Relaxed structures: amorphous SiO2/HfO2 with an oxide layer of 75% Ce and 25% La

Each slab has the added oxide between SiO2 below and HfO2 above. Learned potentials melted, quenched and relaxed it. DFT then relaxed only its middle, for up to 12 steps.

A slab (Ce6Hf24La2O111Si24), relaxed in r2SCAN:
167
Lattice="10.5 0 0 0 10.5 0 0 0 29" pbc="T T F"
O 6.755 5.609 5.106
O 3.919 6.022 5.096
O 9.316 6.219 5.113
O 10.026 8.776 5.112
O 8.464 3.611 5.28
O 1.366 6.71 5.278
O 8.96 0.891 5.495
Si 8.218 5.173 5.679
Si 10.4 7.28 5.68
O 2.693 2.35 5.793
O 5.055 3.831 5.847
Si 5.292 5.45 5.779
O 0.951 0.298 5.96
Si 9.948 10.167 5.962
Si 2.692 6.386 6.13
Si 8.991 2.382 6.199
O 4.995 1.237 6.487
Si 4.161 2.634 6.464
O 0.071 2.704 6.471
Si 1.38 1.749 6.558
O 3.12 7.67 7.024
O 5.401 6.365 7.146
O 5.299 9.043 7.098
O 2.547 5.173 7.223
O 8.339 5.241 7.298
O 10.437 7.407 7.311
O 9.418 9.768 7.46
Si 5.199 0.071 7.613
O 8.08 2.36 7.553
Si 4.609 7.704 7.681
O 3.86 3.095 7.986
O 1.715 1.569 8.121
O 6.625 0.3 8.321
Si 9.597 8.398 8.31
O 3.906 0.121 8.591
Si 3.162 4.442 8.551
O 8.208 7.57 8.58
Si 8.342 5.941 8.739
Si 7.572 1.502 8.811
Si 2.579 0.785 9.293
O 1.722 4.13 9.269
O 4.662 7.776 9.277
O 9.801 5.499 9.362
O 3.946 5.355 9.646
O 8.802 0.959 9.719
O 6.702 2.519 9.756
O 7.233 5.442 9.811
O 2.11 7.302 9.757
O 10.255 8.522 9.754
O 1.858 9.948 9.89
Si 0.38 4.501 10.075
Si 3.613 6.884 10.123
O 10.112 3.118 10.426
Si 1.243 8.554 10.372
O 2.756 1.728 10.589
Si 9.451 1.757 10.996
Si 6.682 2.545 11.368
Si 7.196 5.428 11.426
O 0.864 5.201 11.461
O 3.934 7.319 11.661
O 0.023 0.921 11.828
O 5.556 1.556 11.929
O 8.148 2.144 11.929
O 6.349 4.077 11.916
O 5.838 9.358 11.939
O 6.416 6.728 11.969
O 1.153 8.252 11.95
O 8.585 5.426 12.203
Si 5.35 7.858 12.318
Ce 1.896 1.665 12.637
Si 5.241 0.184 12.74
Ce 10.409 6.332 12.934
O 3.653 10.438 12.866
O 0.479 3.076 13.901
O 4.954 7.889 13.878
La 2.485 8.533 13.866
O 3.333 2.481 14.134
O 1.824 6.042 14.142
O 5.885 0.377 14.216
O 10.249 8.214 14.198
O 1.681 0.231 14.502
La 6.01 4.333 14.723
O 7.883 3.114 15.08
O 6.931 6.528 15.244
O 10.093 5.603 15.299
O 9.238 0.942 15.503
Hf 7.222 1.086 15.649
Ce 3.426 1.121 15.67
Ce 10.111 3.055 15.651
Si 1.198 5.891 15.653
Hf 5.79 8.211 15.738
Ce 9.954 9.408 15.834
O 5.549 2.453 15.902
O 7.411 9.494 15.892
O 4.027 9.39 16.016
O 1.484 7.387 16.222
O 4.294 6.897 16.468
O 1.603 4.685 16.659
Ce 8.251 6.152 16.931
O 1.56 2.019 17.076
O 1.272 9.736 17.09
O 6.317 4.729 17.297
Hf 2.858 8.288 17.41
O 9.571 7.878 17.496
O 9.245 4.385 17.564
O 4.397 1.334 17.732
O 7.197 1.317 17.701
O 6.311 7.643 17.723
Hf 5.771 2.839 17.995
Hf 2.049 3.467 18.345
O 4.004 4.042 18.314
Hf 4.718 5.939 18.25
O 9.774 0.857 18.485
Hf 1.202 0.404 18.706
O 3.052 6.854 18.728
O 3.031 9.731 18.867
O 8.267 6.445 19.297
Hf 8.164 0.943 19.523
O 2.503 1.788 19.518
Hf 9.887 7.896 19.529
Hf 4.228 0.656 19.623
O 0.512 3.42 19.577
Hf 9.346 4.5 19.615
Hf 6.722 7.985 19.627
O 8.292 9.263 19.694
O 8.206 2.882 19.81
O 5.629 2.206 19.905
O 0.213 6.143 20.036
O 5.668 6.288 19.995
O 0.54 9.48 20.007
O 5.681 9.694 20.01
O 4.288 0.877 21.692
O 9.538 0.882 21.69
O 4.292 4.378 21.693
O 9.541 4.383 21.691
O 4.294 7.883 21.695
O 9.545 7.875 21.693
O 1.563 0.877 21.886
O 6.812 0.878 21.889
O 1.567 4.378 21.888
O 6.816 4.379 21.887
O 1.571 7.877 21.886
O 6.819 7.876 21.888
Hf 0.449 2.628 22.173
Hf 5.698 2.629 22.176
Hf 0.451 6.128 22.177
Hf 5.702 6.127 22.177
Hf 0.451 9.626 22.173
Hf 5.699 9.626 22.177
Hf 3.034 0.876 23.275
Hf 8.283 0.878 23.274
Hf 3.034 4.375 23.276
Hf 8.286 4.378 23.276
Hf 3.037 7.876 23.278
Hf 8.288 7.877 23.276
O 4.325 2.627 23.645
O 9.576 2.63 23.642
O 4.329 6.125 23.646
O 9.579 6.128 23.648
O 9.578 9.63 23.641
O 1.885 2.625 23.702
O 7.135 2.63 23.703
O 1.888 6.128 23.706
O 7.139 6.127 23.705
O 1.887 9.626 23.702
O 4.329 9.629 23.65
O 7.138 9.626 23.703

A slab (Ce6Hf24La2O111Si24), relaxed in r2SCAN:
167
Lattice="10.5 0 0 0 10.5 0 0 0 29" pbc="T T F"
O 9.346 1.275 5.138
O 10.116 6.56 5.123
O 10.09 9.16 5.053
O 9.196 4.045 5.269
O 2.081 8.043 5.363
Si 0.441 7.893 5.635
O 7.469 5.895 5.803
Si 9.2 10.285 5.829
Si 9.087 5.543 5.914
O 7.614 9.796 5.926
O 4.703 9.292 5.953
O 5.853 1.203 6.12
Si 9.341 2.633 6.058
O 4.55 5.86 6.11
Si 3.198 8.731 6.435
Si 6.062 10.117 6.465
O 5.995 3.833 6.581
Si 6.083 5.442 6.577
O 8.076 2.392 7.038
O 0.166 2.857 6.96
O 2.293 9.936 7.029
Si 6.465 2.39 7.063
O 10.027 10.475 7.235
Si 3.392 6.002 7.311
O 0.282 7.858 7.276
O 1.754 5.787 7.378
O 9.614 5.577 7.491
O 3.493 7.612 7.588
Si 1.002 10.329 7.929
O 6.267 6.156 8.02
Si 0.398 6.431 8.087
O 6.15 9.936 8.081
O 3.85 4.76 8.281
O 1.461 1.271 8.51
Si 0.568 2.601 8.502
O 6.029 2.026 8.58
O 1.437 3.815 9.081
Si 6.452 0.54 9.21
O 1.172 9.402 9.31
O 9.769 2.596 9.46
Si 2.866 4.436 9.53
O 7.99 0.705 9.63
Si 6.172 6.494 9.648
O 0.242 6.452 9.654
O 5.215 7.826 9.699
O 2.68 5.885 10.219
O 5.575 5.135 10.329
O 5.484 0.074 10.413
Si 8.682 1.93 10.464
O 3.361 3.293 10.554
O 7.449 6.907 10.62
Si 5.005 9.01 10.793
Si 1.774 9.186 10.81
Si 1.246 6.242 10.941
O 7.461 2.862 10.991
O 3.417 9.202 11.019
Ce 5.394 3.263 11.24
O 8.543 9.229 11.363
O 1.371 7.758 11.501
O 9.549 1.543 11.76
O 0.921 5.013 11.878
Si 7.561 8.025 11.858
O 1.25 10.289 11.856
O 5.991 8.572 12.004
La 1.206 2.75 12.227
Ce 9.416 10.192 13.044
O 3.42 2.084 13.072
O 5.602 4.203 13.169
O 9.164 4.225 13.278
O 8.155 7.796 13.358
O 7.211 0.758 13.555
O 0.685 1.097 13.885
Ce 2.213 9.788 14.032
O 4.734 9.759 14.147
O 0.247 8.963 14.165
Ce 7.639 3.15 14.317
Si 10.163 4.885 14.394
O 0.364 6.332 14.355
Si 5.993 0.247 14.512
Si 4.96 4.841 14.542
O 4.372 6.319 14.477
Si 3.771 2.217 14.643
O 0.843 3.751 14.627
O 5.328 1.727 14.926
O 3.741 3.825 15.052
O 2.839 8.359 15.414
O 2.745 1.301 15.526
O 9.021 2.505 15.536
O 6.208 4.512 15.544
Ce 9.12 7.557 15.58
Hf 0.468 1.914 15.712
O 9.123 5.16 15.671
Hf 4.992 8.121 15.669
O 6.759 7.18 15.798
O 6.616 9.952 15.777
O 9.958 0.209 16.059
La 2.197 6.041 16.091
O 0.22 6.943 16.949
O 4.546 6.557 17.075
Hf 6.558 5.659 17.266
O 4.719 9.241 17.348
O 0.933 4.164 17.545
O 1.084 1.499 17.6
O 8.272 6.667 17.634
O 8.331 9.117 17.685
O 1.069 9.376 17.869
Hf 6.493 10.276 17.877
Ce 2.993 0.017 18.039
O 8.02 4.185 17.971
Hf 9.79 5.337 18.015
Hf 9.834 0.096 18.09
O 7.933 1.199 18.128
O 5.068 1.238 18.172
O 5.006 4.403 18.206
O 2.425 6.733 18.628
Hf 4.226 6.035 19.131
O 6.241 6.662 19.119
Hf 1.15 2.894 19.165
Hf 8.091 7.878 19.337
O 2.823 1.748 19.428
Hf 4.597 2.795 19.369
Hf 8.272 2.753 19.361
Hf 1.086 8.034 19.353
O 10.039 1.659 19.466
O 9.927 6.796 19.473
O 9.933 4.115 19.724
O 3.028 4.281 19.747
O 6.644 9.377 19.662
O 2.784 9.264 19.755
O 9.815 9.305 19.763
O 6.437 3.147 19.982
O 1.151 0.51 21.377
O 4.663 0.505 21.381
O 8.163 0.51 21.378
O 1.146 5.758 21.374
O 4.662 5.755 21.376
O 8.15 5.761 21.377
O 1.151 3.234 21.567
O 4.654 3.229 21.565
O 8.152 3.233 21.569
O 1.157 8.485 21.563
O 4.659 8.482 21.569
O 8.158 8.483 21.574
Hf 2.903 4.348 21.855
Hf 6.403 4.352 21.86
Hf 9.901 4.353 21.858
Hf 2.908 9.601 21.86
Hf 6.41 9.6 21.863
Hf 9.907 9.605 21.861
Hf 1.152 1.768 22.959
Hf 4.655 1.767 22.96
Hf 8.155 1.767 22.96
Hf 1.154 7.018 22.954
Hf 4.657 7.014 22.957
Hf 8.156 7.015 22.961
O 2.905 0.476 23.328
O 6.411 0.477 23.332
O 9.908 0.476 23.334
O 2.904 5.725 23.319
O 6.405 5.725 23.333
O 9.901 5.726 23.329
O 2.904 2.917 23.385
O 6.401 2.918 23.389
O 9.902 2.919 23.387
O 2.905 8.165 23.385
O 6.405 8.167 23.391
O 9.91 8.168 23.387

A slab (Ce6Hf24La2O111Si24), relaxed in r2SCAN:
167
Lattice="10.5 0 0 0 10.5 0 0 0 29" pbc="T T F"
O 8.869 8.301 5.044
O 10.175 5.834 5.165
O 0.759 0.532 5.301
O 0.396 3.266 5.347
O 6.502 7.397 5.291
O 6.655 10.052 5.294
O 6.299 2.237 5.43
O 8.28 4 5.445
O 0.887 8.255 5.606
Si 10.03 7.358 5.732
Si 7.415 8.677 5.688
Si 9.808 4.388 5.84
O 5.803 4.938 5.843
Si 6.811 3.659 6.037
Si 0.844 1.93 6.152
Si 6.358 0.833 6.275
Si 0.954 9.727 6.287
Si 6.037 6.415 6.486
O 2.39 1.992 6.715
O 4.859 0.7 6.991
O 2.43 9.941 6.955
O 4.779 7.23 7.128
O 7.738 0.859 7.174
O 9.678 7.114 7.295
O 7.6 8.695 7.33
O 10.159 9.803 7.309
Si 3.263 0.778 7.425
O 10.222 1.77 7.351
O 9.866 4.404 7.454
O 6.827 3.411 7.633
O 7.197 6.24 7.645
Si 9.21 0.554 7.821
Si 8.287 7.394 8.063
O 2.878 5.903 8.195
O 4.265 3.652 8.452
Si 3.914 7.117 8.471
O 1.583 3.673 8.673
Si 5.776 3.25 8.874
Si 0.061 4.287 8.927
Si 2.948 4.449 8.914
O 3.035 0.694 9.029
O 3.427 8.559 9.032
O 5.778 1.692 9.292
O 9.078 0.243 9.399
O 0.321 5.826 9.447
O 8.499 7.977 9.583
O 4.899 6.576 9.713
Si 3.212 9.87 9.952
O 6.734 9.856 10.043
O 5.978 4.183 10.205
Si 8.308 9.512 10.186
O 10.013 3.597 10.279
Si 5.897 0.651 10.519
O 3.294 4.714 10.493
Si 4.83 5.309 10.74
O 4.457 10.386 10.915
O 2.01 9.618 11.022
Ce 0.686 5.609 11.49
O 2.408 7.066 11.74
O 8.783 9.729 11.702
O 6.448 1.489 11.754
O 0.058 7.873 12.076
Si 1.598 8.39 12.085
O 5.217 5.333 12.291
Ce 9.86 1.306 12.534
O 3.883 2.66 12.6
O 1.68 4.252 12.777
O 1.633 1.569 12.907
Ce 5.878 3.286 13.038
O 9.492 5.546 13.099
Si 2.425 2.96 13.322
Ce 3.66 0.142 13.36
O 1.885 9.09 13.523
Ce 8.815 8.12 13.579
O 10.121 10.382 13.892
O 7.891 1.607 13.985
O 10.105 2.981 13.975
O 4.503 9.015 13.979
O 7.203 9.494 14.011
O 5.394 1.21 14.273
Si 9.893 4.566 14.323
Si 6.825 0.476 14.528
O 2.827 3.061 14.901
O 6.047 4.457 14.852
O 7.372 6.741 14.858
O 0.583 5.176 15.216
O 10.248 7.921 15.165
O 8.568 4.365 15.316
Hf 1.085 9.642 15.357
O 2.612 0.445 15.49
La 4.936 7.254 15.478
Si 7.249 5.287 15.61
O 7.015 0.482 16.148
La 9.033 1.894 16.141
O 2.143 8.223 16.426
O 9.996 10.288 16.415
Hf 0.653 6.652 16.551
Hf 3.032 2.191 16.66
O 6.776 5.567 17.14
O 4.121 6.163 17.196
O 5.122 8.789 17.276
O 9.524 5.72 17.368
O 1.181 2.522 17.456
O 4.4 3.321 17.624
O 4.321 0.744 17.701
O 1.552 5.408 17.869
Hf 6.615 9.968 17.9
O 8.694 3.343 18.005
O 1.438 10.367 17.989
Hf 3.23 9.391 18.063
O 8.017 8.558 18.235
O 8.415 0.691 18.259
Hf 9.89 9.568 18.288
Hf 0.056 4.06 18.371
O 0.221 7.74 18.439
Hf 4.82 5.027 18.536
Ce 8.206 6.358 18.945
O 2.97 7.983 19.325
Hf 1.417 1.315 19.515
Hf 4.693 1.687 19.518
Hf 8.241 2.107 19.619
O 2.921 2.572 19.612
O 6.39 2.792 19.576
Hf 1.717 6.563 19.565
O 6.279 0.092 19.739
O 10.309 2.623 19.803
O 6.517 5.495 19.782
O 3.181 0.04 19.909
O 3.26 5.288 19.892
O 10.233 5.352 19.911
O 10.266 10.436 19.993
O 1.371 1.239 21.576
O 4.875 1.234 21.575
O 8.379 1.238 21.579
O 1.375 6.49 21.587
O 4.877 6.485 21.584
O 8.382 6.487 21.583
O 1.378 3.963 21.783
O 4.874 3.958 21.773
O 8.38 3.961 21.778
O 1.379 9.21 21.775
O 4.88 9.208 21.769
O 8.383 9.21 21.773
Hf 3.127 5.076 22.071
Hf 6.627 5.076 22.064
Hf 10.129 5.079 22.072
Hf 3.129 10.325 22.055
Hf 6.631 10.325 22.058
Hf 10.13 10.329 22.061
Hf 1.376 2.487 23.165
Hf 4.875 2.487 23.16
Hf 8.377 2.49 23.165
Hf 1.379 7.743 23.17
Hf 4.88 7.741 23.165
Hf 8.382 7.741 23.166
O 3.125 1.194 23.526
O 6.626 1.194 23.531
O 10.127 1.197 23.536
O 3.129 6.448 23.541
O 6.632 6.446 23.536
O 10.128 6.449 23.545
O 3.129 3.636 23.598
O 6.624 3.636 23.588
O 10.126 3.638 23.598
O 3.132 8.89 23.589
O 6.63 8.888 23.587
O 10.13 8.892 23.593

A slab (Ce6Hf24La2O111Si24), relaxed in r2SCAN:
167
Lattice="10.5 0 0 0 10.5 0 0 0 29" pbc="T T F"
O 4.819 0.511 5.064
O 2.461 5.691 5.227
O 5.513 8.206 5.215
O 1.726 8.403 5.33
O 7.354 10.024 5.331
O 10.147 10.12 5.304
O 2.208 0.648 5.392
O 3.628 3.132 5.418
O 5.112 5.533 5.404
O 7.657 6.452 5.369
O 10.402 6.494 5.597
Si 3.611 1.467 5.74
Si 5.764 9.775 5.659
Si 3.704 4.766 5.83
Si 6.106 6.777 5.807
Si 1.202 9.896 5.81
Si 1.471 6.856 5.865
Si 8.765 9.824 6.148
Si 8.962 6.721 6.339
O 8.879 8.307 6.744
O 8.666 0.412 7.338
O 3.866 1.414 7.341
O 5.441 9.821 7.266
O 6.324 6.992 7.413
O 1.096 9.805 7.414
O 8.414 3.063 7.486
O 3.632 4.993 7.451
O 1.766 6.825 7.474
O 8.94 5.704 7.619
Si 7.987 1.631 8.135
Si 5.03 0.634 8.157
O 6.371 1.542 8.208
Si 3.048 6.274 8.295
Si 8.961 4.293 8.416
O 4.09 7.516 8.494
O 0.04 3.918 8.776
Si 5.673 7.4 8.795
O 0.793 1.45 8.931
Si 0.851 10.349 8.893
O 6.479 8.612 9.52
O 4.513 0.092 9.598
O 8.473 1.46 9.629
O 2.105 9.659 9.593
O 10.117 9.701 9.713
Si 0.727 2.824 9.828
O 2.681 6.029 9.849
O 5.79 6.162 9.838
O 8.202 4.436 9.886
O 2.266 2.901 10.471
Si 3.325 9.952 10.532
Si 7.014 8.868 11.036
Si 8.027 1.161 11.118
O 10.273 2.8 11.093
O 3.528 8.439 11.239
O 6.846 0.004 11.271
Si 2.945 6.81 11.253
O 8.556 8.504 11.299
Si 9.834 9.523 11.301
Si 5.738 6.211 11.442
Si 7.985 4.205 11.504
O 2.985 0.541 11.667
O 7.539 2.578 11.749
Si 2.996 2.231 11.805
O 9.287 0.475 11.882
O 6.218 7.733 11.941
O 4.534 2.574 12.04
O 6.62 5.005 11.978
O 4.235 6.141 12.027
O 1.66 6.521 12.126
O 0.479 9.01 12.252
O 8.984 4.636 12.688
O 2.139 2.554 13.171
La 10.203 2.667 13.306
La 5.819 1.757 13.723
Ce 0.694 7.458 13.774
Ce 4.404 8.646 13.921
O 6.215 9.662 13.854
O 8.148 1.868 14.275
O 2.735 7.729 14.444
O 8.866 9.566 14.433
O 0.738 0.659 14.454
O 3.91 0.33 14.591
O 4.207 3.147 15.248
O 10.39 6.058 15.181
Si 10.18 10.155 15.153
Ce 2.637 1.715 15.316
Ce 8.385 5.462 15.585
O 0.454 8.799 15.625
Hf 7.22 9.16 15.581
O 6.923 3.773 15.745
O 5.596 7.843 15.676
O 9.755 3.511 15.892
O 6.61 0.552 16.099
O 8.337 7.446 16.135
Hf 8.117 2.124 16.183
O 9.639 0.662 16.359
Ce 5.082 3.93 17.133
O 3.996 5.831 17.42
O 3.98 1.831 17.452
O 1.381 2.117 17.568
O 1.376 5.569 17.62
O 6.583 5.808 17.608
Ce 0.037 7.511 17.626
Hf 0.229 3.9 17.735
O 6.692 9.114 17.733
O 4.14 9.243 17.66
O 6.609 2.205 17.841
Hf 5.242 7.441 17.797
O 9.2 5.24 17.915
O 9.339 9.282 17.859
O 1.367 9.435 17.92
Hf 5.347 0.37 17.972
Hf 10.485 0.46 18.286
O 9.316 2.434 18.255
Hf 2.74 2.14 19.222
O 3.793 3.897 19.154
Hf 2.704 5.694 19.168
Hf 7.747 5.793 19.269
Hf 7.977 9.091 19.34
Hf 2.782 9.172 19.285
Hf 7.772 2.065 19.447
O 3.872 7.4 19.381
O 9.053 7.363 19.407
O 3.885 0.449 19.535
O 6.521 0.383 19.719
O 9.039 0.382 19.7
O 1.208 3.874 19.657
O 1.37 7.402 19.658
O 6.508 7.437 19.708
O 1.332 0.591 19.817
O 6.978 3.95 19.806
O 2.495 2.182 21.416
O 7.748 2.183 21.434
O 2.491 5.681 21.415
O 7.743 5.686 21.433
O 2.497 9.195 21.417
O 7.752 9.192 21.434
O 5.222 2.184 21.626
O 10.466 2.182 21.62
O 5.217 5.686 21.619
O 10.463 5.681 21.616
O 5.223 9.187 21.625
O 10.468 9.184 21.621
Hf 1.083 0.434 21.902
Hf 6.337 0.435 21.919
Hf 1.079 3.932 21.899
Hf 6.333 3.935 21.916
Hf 1.078 7.433 21.898
Hf 6.332 7.435 21.916
Hf 3.742 2.184 23.006
Hf 9 2.18 23.016
Hf 3.741 5.684 23.004
Hf 8.997 5.68 23.015
Hf 3.745 9.187 23.005
Hf 9.002 9.182 23.017
O 2.452 0.439 23.377
O 4.892 0.434 23.439
O 7.706 0.435 23.395
O 10.149 0.431 23.437
O 2.448 3.936 23.373
O 4.888 3.937 23.434
O 7.702 3.933 23.39
O 10.145 3.931 23.434
O 2.449 7.436 23.367
O 4.887 7.435 23.435
O 7.702 7.435 23.39
O 10.145 7.429 23.432

A slab (Ce6Hf24La2O111Si24), relaxed in r2SCAN:
167
Lattice="10.5 0 0 0 10.5 0 0 0 29" pbc="T T F"
O 3.032 5.545 5.175
O 1.016 7.548 5.209
O 3.666 2.724 5.252
O 10.329 9.98 5.4
O 8.821 7.913 5.476
O 4.324 0.111 5.636
O 6.169 8.656 5.6
O 1.853 0.997 5.783
O 6.963 6.157 5.84
O 3.54 8.05 5.838
O 9.912 2.078 5.896
Si 3.625 4.202 5.941
Si 2.386 6.914 5.857
Si 10.304 8.427 5.878
Si 3.38 1.358 6.103
Si 7.364 7.682 6.144
Si 0.332 0.782 6.219
Si 4.714 9.126 6.181
O 7.902 3.769 6.328
O 5.187 4.408 6.309
O 10.488 4.592 6.62
Si 6.7 4.818 6.686
Si 9.413 3.357 6.764
O 2.556 3.998 7.165
O 1.871 6.428 7.341
O 10.494 8.426 7.508
Si 1.29 4.928 7.576
O 3.558 1.579 7.71
O 7.48 7.823 7.743
O 0.295 0.471 7.822
O 4.841 9.188 7.782
O 9.469 2.91 8.324
O 6.757 5.049 8.297
Si 6.166 8.525 8.63
Si 10.331 9.633 8.598
O 4.723 3.605 8.924
Si 3.863 2.252 9.143
O 0.856 4.579 9.071
Si 6.136 4.112 9.491
O 9.036 9.686 9.523
Si 10.222 3.552 9.647
O 5.694 7.321 9.6
O 1.109 9.38 9.577
O 6.486 9.759 9.64
O 4.562 0.986 9.811
O 6.964 2.828 10.021
O 2.817 2.77 10.265
O 0.362 2.31 10.464
O 9.378 4.436 10.714
Si 5.429 10.484 10.658
O 5.847 5.009 10.813
Si 5.597 6.577 11.024
Si 1.286 9.709 11.123
Si 8.925 10.098 11.103
O 8.568 1.146 11.202
Si 1.74 2.14 11.302
O 2.108 0.555 11.433
Si 7.263 2.063 11.443
O 4.535 9.343 11.356
O 4.075 6.777 11.6
O 9.242 6.865 11.657
O 6.125 0.915 11.779
O 2.028 8.461 11.809
O 10.351 9.864 11.83
O 1.084 5.435 11.913
Si 9.983 5.403 11.931
O 7.924 9.155 11.936
Si 3.598 8.27 12.09
O 6.611 7.012 12.212
Si 8.108 7.639 12.506
O 7.413 3.044 12.661
O 1.701 2.73 12.803
O 9.454 4.971 13.415
La 2.66 4.948 13.451
O 4.651 2.997 13.71
O 3.671 8.366 13.667
O 8.389 7.672 14.081
Ce 6.367 4.2 14.153
O 4.85 5.929 14.416
O 1.253 6.509 14.666
O 5.807 9.802 14.839
O 10.405 10.309 14.842
O 2.607 0.186 14.918
Ce 4.657 1.177 14.944
Ce 0.99 1.715 14.944
Ce 1.44 8.63 15.026
Hf 5.024 7.807 15.104
Ce 9.526 5.806 15.427
O 7.594 5.085 15.537
O 6.431 2.349 15.646
O 2.801 2.859 15.634
La 8.242 9.563 15.638
O 10.152 3.022 15.887
O 3.373 7.999 16.187
O 10.14 8.008 16.197
O 6.57 7.752 16.396
O 8.389 1.128 17.515
O 4.759 1.393 17.476
O 1.218 1.434 17.561
Hf 6.641 2.517 17.66
O 9.139 6.184 17.664
Ce 3.048 2.853 17.781
O 5.125 3.981 17.829
O 1.346 9.299 17.835
Hf 10.029 2.663 17.936
O 1.136 4.053 17.896
O 8.264 3.717 17.965
O 4.862 9.361 17.999
O 8.324 8.961 18.063
Hf 3.099 8.195 18.172
Hf 10.216 7.859 18.317
Hf 6.392 8.019 18.349
O 1.627 6.814 18.37
O 4.538 6.856 18.6
Hf 1.298 0.206 19.347
Hf 8.351 0.096 19.364
Hf 4.815 0.275 19.41
O 6.591 1.294 19.353
Hf 8.447 5.204 19.392
O 6.835 6.426 19.429
O 3.051 1.35 19.517
O 10.05 1.282 19.521
Hf 5.1 5.138 19.466
Hf 1.186 5.24 19.507
O 3.133 4.375 19.797
O 10.09 3.922 19.875
O 10.069 6.515 19.881
O 3.069 9.306 19.903
O 6.59 9.335 19.938
O 10.156 9.29 19.87
O 6.687 3.982 19.977
O 1.364 5.209 21.57
O 4.873 5.208 21.566
O 8.37 5.208 21.57
O 1.368 10.462 21.57
O 4.875 10.463 21.564
O 8.378 10.458 21.573
O 4.876 7.939 21.749
O 1.368 2.684 21.758
O 4.871 2.687 21.759
O 8.369 2.68 21.759
O 1.372 7.937 21.761
O 8.378 7.933 21.761
Hf 3.125 9.056 22.047
Hf 6.629 9.056 22.048
Hf 3.119 3.805 22.051
Hf 6.622 3.805 22.053
Hf 10.118 3.803 22.051
Hf 10.125 9.057 22.059
Hf 4.872 1.221 23.148
Hf 4.872 6.473 23.143
Hf 1.371 1.22 23.15
Hf 8.371 1.22 23.154
Hf 1.369 6.471 23.15
Hf 8.371 6.468 23.151
O 3.12 5.184 23.516
O 6.623 5.183 23.522
O 10.119 5.179 23.522
O 3.127 10.432 23.515
O 6.623 10.433 23.517
O 10.126 10.431 23.53
O 3.12 2.373 23.578
O 6.62 2.374 23.583
O 10.119 2.372 23.579
O 3.126 7.623 23.573
O 6.62 7.624 23.573
O 10.122 7.621 23.586
